Relaxed structures from a DFT study of HfI3 adsorbed on Si-terminated HfSi(210) (axes b < c < a)

They can include metastable forms and reference structures, such as a clean host or a free molecule. Learned potentials proposed many of the starting structures, and made any amorphous part.

A slab (Hf25I3Si24), relaxed in rev-vdW-DF2 with the first 20 atoms held:
52
Lattice="11.48 0 0 -4.7718 9.3161 0 0 0 22.5" pbc="T T F"
Si 0.788 1.233 6
Si 4.815 4.577 6
Si -1.598 5.891 6
Si 2.429 9.235 6
Hf 9.566 1.217 6.156
Hf 3.223 2.393 6.156
Hf 7.18 5.875 6.156
Hf 0.837 7.051 6.156
Hf 6.514 2.595 6.669
Hf 0.172 3.771 6.669
Hf 4.129 7.253 6.669
Hf -2.214 8.428 6.669
Si 4.923 0.411 6.825
Si 8.95 3.754 6.825
Si 2.537 5.069 6.825
Si 6.564 8.412 6.825
Si 2.329 3.303 8.543
Si 7.395 4.618 8.543
Si -0.057 7.961 8.543
Si 5.009 9.276 8.543
Hf -1.643 5.763 8.743
Hf 0.739 1.111 8.752
Hf 4.692 4.595 8.755
Hf 2.296 9.285 8.758
Hf 4.03 1.349 9.231
Hf 9.174 2.484 9.242
Hf 1.648 5.992 9.208
Hf 6.799 7.15 9.231
Si -2.304 8.425 9.344
Si 6.449 2.529 9.403
Si 0.069 3.762 9.359
Si 4.086 7.157 9.37
Si 2.543 7.988 11.14
Hf 2.24 3.293 11.159
Hf 7.361 4.536 11.193
Si -2.571 6.739 11.232
Hf 4.967 9.196 11.195
Si -0.171 2.083 11.332
Hf -0.16 7.978 11.264
Si 4.949 3.335 11.375
Hf 1.571 0.095 11.617
Hf -0.843 4.744 11.664
Hf 4.352 5.931 11.745
Hf 6.736 1.203 11.755
Si 1.606 5.785 11.93
Si 3.942 1.221 12.028
Si 9.035 2.563 12.05
Si 6.687 7.215 12.036
Hf 2.082 7.67 13.717
I -0.652 7.245 14.346
I 6.819 0.985 14.74
I 4.225 6.217 14.768

A slab (Hf25I3Si24), relaxed in rev-vdW-DF2 with the first 20 atoms held:
52
Lattice="11.48 0 0 -4.7718 9.3161 0 0 0 22.5" pbc="T T F"
Si 0.788 1.233 6
Si 4.815 4.577 6
Si -1.598 5.891 6
Si 2.429 9.235 6
Hf 9.566 1.217 6.156
Hf 3.223 2.393 6.156
Hf 7.18 5.875 6.156
Hf 0.837 7.051 6.156
Hf 6.514 2.595 6.669
Hf 0.172 3.771 6.669
Hf 4.129 7.253 6.669
Hf -2.214 8.428 6.669
Si 4.923 0.411 6.825
Si 8.95 3.754 6.825
Si 2.537 5.069 6.825
Si 6.564 8.412 6.825
Si 2.329 3.303 8.543
Si 7.395 4.618 8.543
Si -0.057 7.961 8.543
Si 5.009 9.276 8.543
Hf 0.753 1.101 8.745
Hf -1.66 5.782 8.745
Hf 2.297 9.266 8.748
Hf 4.679 4.607 8.754
Hf 4.026 1.331 9.228
Hf 1.646 6.02 9.221
Hf 6.791 7.133 9.225
Hf 9.181 2.5 9.254
Si 6.45 2.512 9.352
Si 0.079 3.79 9.351
Si 4.071 7.176 9.355
Si -2.317 8.416 9.39
Si -0.143 2.047 11.114
Hf 7.375 4.518 11.186
Hf -0.138 7.995 11.17
Hf 5.001 9.17 11.199
Hf 2.214 3.334 11.323
Si 4.962 3.295 11.307
Si -2.549 6.741 11.342
Si 2.582 7.995 11.334
Hf 6.738 1.238 11.629
Hf 4.33 5.879 11.64
Hf 1.547 0.092 11.736
Hf -0.807 4.753 11.678
Si 4.024 1.154 12.004
Si 1.57 5.937 11.983
Si 6.632 7.128 12.003
Si 9.085 2.508 12.112
Hf 0.103 2.53 13.665
I 2.678 3.596 14.39
I 0.965 0.055 14.693
I -1.085 4.881 14.692

A slab (Hf25I3Si24), relaxed in rev-vdW-DF2 with the first 20 atoms held:
52
Lattice="11.48 0 0 -4.7718 9.3161 0 0 0 22.5" pbc="T T F"
Si 0.788 1.233 6
Si 4.815 4.577 6
Si -1.598 5.891 6
Si 2.429 9.235 6
Hf 9.566 1.217 6.156
Hf 3.223 2.393 6.156
Hf 7.18 5.875 6.156
Hf 0.837 7.051 6.156
Hf 6.514 2.595 6.669
Hf 0.172 3.771 6.669
Hf 4.129 7.253 6.669
Hf -2.214 8.428 6.669
Si 4.923 0.411 6.825
Si 8.95 3.754 6.825
Si 2.537 5.069 6.825
Si 6.564 8.412 6.825
Si 2.329 3.303 8.543
Si 7.395 4.618 8.543
Si -0.057 7.961 8.543
Si 5.009 9.276 8.543
Hf -1.643 5.763 8.743
Hf 0.739 1.111 8.753
Hf 4.692 4.594 8.755
Hf 2.296 9.284 8.758
Hf 4.03 1.349 9.23
Hf 9.174 2.484 9.242
Hf 1.648 5.992 9.208
Hf 6.799 7.151 9.231
Si -2.304 8.425 9.343
Si 6.449 2.528 9.404
Si 0.069 3.763 9.362
Si 4.086 7.157 9.37
Si 2.543 7.987 11.141
Hf 2.241 3.291 11.16
Hf 7.361 4.536 11.193
Si -2.571 6.739 11.23
Hf 4.967 9.196 11.196
Si -0.171 2.083 11.333
Hf -0.159 7.976 11.261
Si 4.95 3.334 11.374
Hf 1.572 0.095 11.617
Hf -0.842 4.746 11.67
Hf 4.354 5.93 11.744
Hf 6.736 1.201 11.755
Si 1.611 5.782 11.929
Si 3.944 1.22 12.028
Si 6.688 7.216 12.036
Si 9.036 2.563 12.05
Hf 2.086 7.663 13.717
I -0.654 7.223 14.328
I 6.801 0.98 14.74
I 4.231 6.212 14.766

A slab (Hf25I3Si24), relaxed in rev-vdW-DF2 with the first 20 atoms held:
52
Lattice="11.48 0 0 -4.7718 9.3161 0 0 0 22.5" pbc="T T F"
Si 0.788 1.233 6
Si 4.815 4.577 6
Si -1.598 5.891 6
Si 2.429 9.235 6
Hf 9.566 1.217 6.156
Hf 3.223 2.393 6.156
Hf 7.18 5.875 6.156
Hf 0.837 7.051 6.156
Hf 6.514 2.595 6.669
Hf 0.172 3.771 6.669
Hf 4.129 7.253 6.669
Hf -2.214 8.428 6.669
Si 4.923 0.411 6.825
Si 8.95 3.754 6.825
Si 2.537 5.069 6.825
Si 6.564 8.412 6.825
Si 2.329 3.303 8.543
Si 7.395 4.618 8.543
Si -0.057 7.961 8.543
Si 5.009 9.276 8.543
Hf 0.745 1.113 8.749
Hf 4.692 4.598 8.764
Hf -1.65 5.783 8.765
Hf 2.301 9.276 8.751
Hf 4.035 1.343 9.249
Hf 9.171 2.502 9.245
Hf 1.637 5.996 9.225
Si 0.075 3.768 9.344
Hf 6.8 7.142 9.258
Si 6.463 2.52 9.419
Si 4.067 7.157 9.375
Si -2.312 8.438 9.399
Hf 4.976 9.209 11.081
Hf 2.258 3.355 11.181
Hf 7.396 4.54 11.197
Hf -0.13 8.012 11.186
Si -0.14 2.109 11.274
Si 2.563 7.966 11.282
Si 4.978 3.327 11.394
Si -2.512 6.764 11.362
Hf -0.787 4.764 11.621
Hf 1.552 0.121 11.782
Hf 6.817 1.211 11.81
Hf 4.368 5.921 11.752
Si 9.103 2.592 12.042
Si 1.587 5.873 12.032
Si 6.662 7.216 12.015
Si 4.006 1.215 12.059
Hf 5.134 8.753 13.829
I 0.862 0.517 14.729
I 7.373 0.562 14.713
I 4.236 6.202 14.729
